Relaxed structures: Ba3InO

In Ba3InO, one In atom in 7 was replaced by Zn, Sn or Pb. All runs used one cell of 35 atoms, in which the atoms and the lattice relaxed.

Ba3InO (R-3m), relaxed in r2SCAN:
{"group": "R-3m", "cell": {"a": 7.779, "c": 9.545}, "sites": [["Ba", "9e", 0, 0.5, 0], ["In", "3a", 0, 0, 0], ["O", "3b", 0, 0, 0.5]]}

Ba3InO (R-3m), relaxed in PBEsol:
{"group": "R-3m", "cell": {"a": 7.655, "c": 9.395}, "sites": [["Ba", "9e", 0, 0.5, 0], ["In", "3a", 0, 0, 0], ["O", "3b", 0, 0, 0.5]]}

Zn substituting for In in Ba3InO (R-3m), 1 in 7, relaxed in r2SCAN:
{"group": "R-3", "cell": {"a": 20.563, "c": 9.539}, "sites": [["Ba", "9e", 0, 0.5, 0], ["Ba", "18f", 0.0236, 0.6194, 0.3331], ["Ba", "18f", 0.0246, 0.1202, 0.3357], ["Ba", "18f", 0.0722, 0.8562, 0.9994], ["In", "18f", 0.0476, 0.237, 0.668], ["O", "3b", 0, 0, 0.5], ["O", "18f", 0.0475, 0.2377, 0.1662], ["Zn", "3a", 0, 0, 0]]}

Zn substituting for In in Ba3InO (R-3m), 1 in 7, relaxed in PBEsol:
{"group": "R-3", "cell": {"a": 20.23, "c": 9.388}, "sites": [["Ba", "9e", 0, 0.5, 0], ["Ba", "18f", 0.0237, 0.6194, 0.3329], ["Ba", "18f", 0.0251, 0.12, 0.3348], ["Ba", "18f", 0.0721, 0.8566, 0.999], ["In", "18f", 0.048, 0.2376, 0.6669], ["O", "3b", 0, 0, 0.5], ["O", "18f", 0.0475, 0.2376, 0.1662], ["Zn", "3a", 0, 0, 0]]}

Sn substituting for In in Ba3InO (R-3m), 1 in 7, relaxed in r2SCAN:
{"group": "R-3", "cell": {"a": 20.574, "c": 9.53}, "sites": [["Ba", "9e", 0, 0.5, 0], ["Ba", "18f", 0.0238, 0.1185, 0.3317], ["Ba", "18f", 0.0239, 0.6188, 0.333], ["Ba", "18f", 0.0709, 0.8579, 0.9998], ["In", "18f", 0.047, 0.2379, 0.6676], ["O", "3b", 0, 0, 0.5], ["O", "18f", 0.0475, 0.2376, 0.1668], ["Sn", "3a", 0, 0, 0]]}

Sn substituting for In in Ba3InO (R-3m), 1 in 7, relaxed in PBEsol:
{"group": "R-3", "cell": {"a": 20.24, "c": 9.382}, "sites": [["Ba", "9e", 0, 0.5, 0], ["Ba", "18f", 0.0238, 0.1185, 0.3318], ["Ba", "18f", 0.0239, 0.6187, 0.3331], ["Ba", "18f", 0.0709, 0.8579, 0.9998], ["In", "18f", 0.0469, 0.2378, 0.6679], ["O", "3b", 0, 0, 0.5], ["O", "18f", 0.0476, 0.2378, 0.1669], ["Sn", "3a", 0, 0, 0]]}

Pb substituting for In in Ba3InO (R-3m), 1 in 7, relaxed in r2SCAN:
{"group": "R-3", "cell": {"a": 20.585, "c": 9.536}, "sites": [["Ba", "9e", 0, 0.5, 0], ["Ba", "18f", 0.0239, 0.1188, 0.3324], ["Ba", "18f", 0.0239, 0.6189, 0.3327], ["Ba", "18f", 0.0712, 0.8576, 0.9997], ["In", "18f", 0.047, 0.2379, 0.6677], ["O", "3b", 0, 0, 0.5], ["O", "18f", 0.0475, 0.2376, 0.1668], ["Pb", "3a", 0, 0, 0]]}

Pb substituting for In in Ba3InO (R-3m), 1 in 7, relaxed in PBEsol:
{"group": "R-3", "cell": {"a": 20.252, "c": 9.388}, "sites": [["Ba", "9e", 0, 0.5, 0], ["Ba", "18f", 0.0238, 0.1189, 0.3326], ["Ba", "18f", 0.0239, 0.6189, 0.3329], ["Ba", "18f", 0.0712, 0.8575, 0.9997], ["In", "18f", 0.0469, 0.2378, 0.6679], ["O", "3b", 0, 0, 0.5], ["O", "18f", 0.0476, 0.2378, 0.1669], ["Pb", "3a", 0, 0, 0]]}
